Relaxed structures: Sr6HfO8

The amount of Br in Sr6HfO8 was varied, by putting it in place of one O atom (6-fold site) in cells of 30 and 15 atoms. In each cell the atoms and the lattice relaxed.

Br substituting for O (6-fold site) in Sr6HfO8 (Fm-3m), 6.25% Br, relaxed in PBEsol:
{"group": "P-4m2", "cell": {"a": 7.236, "c": 10.22}, "sites": [["Br", "1c", 0.5, 0.5, 0.5], ["Hf", "2g", 0, 0.5, 0.2501], ["O", "1a", 0, 0, 0], ["O", "1b", 0.5, 0.5, 0], ["O", "1d", 0, 0, 0.5], ["O", "2g", 0, 0.5, 0.0406], ["O", "2g", 0, 0.5, 0.4591], ["O", "8l", 0.2075, 0.29, 0.2487], ["Sr", "2e", 0, 0, 0.243], ["Sr", "2f", 0.5, 0.5, 0.2284], ["Sr", "4h", 0.2472, 0.2472, 0], ["Sr", "4i", 0.2312, 0.2312, 0.5]]}

Br substituting for O (6-fold site) in Sr6HfO8 (Fm-3m), 12.5% Br, spin-polarized, relaxed in PBEsol:
15
Lattice="0.3867 6.2119 5.976 5.4123 0.735 5.6277 5.2648 5.7161 0.8825" pbc="T T T"
Hf 5.228 5.628 0.934
O 4.42 5.591 2.946
Br 2.471 3.075 3.373
Sr 5.59 3.447 3.412
Sr 5.072 7.67 3.605
O 5.168 2.868 5.916
Sr 7.755 3.428 5.911
Sr 3.338 4.62 6.002
O 8.694 5.749 6.055
O 2.329 6.643 6.842
O 6.297 9.942 7.068
Sr 7.586 6.81 7.837
Sr 3.865 6.416 8.819
O 8.534 9.749 9.467
O 6.033 7.206 9.634
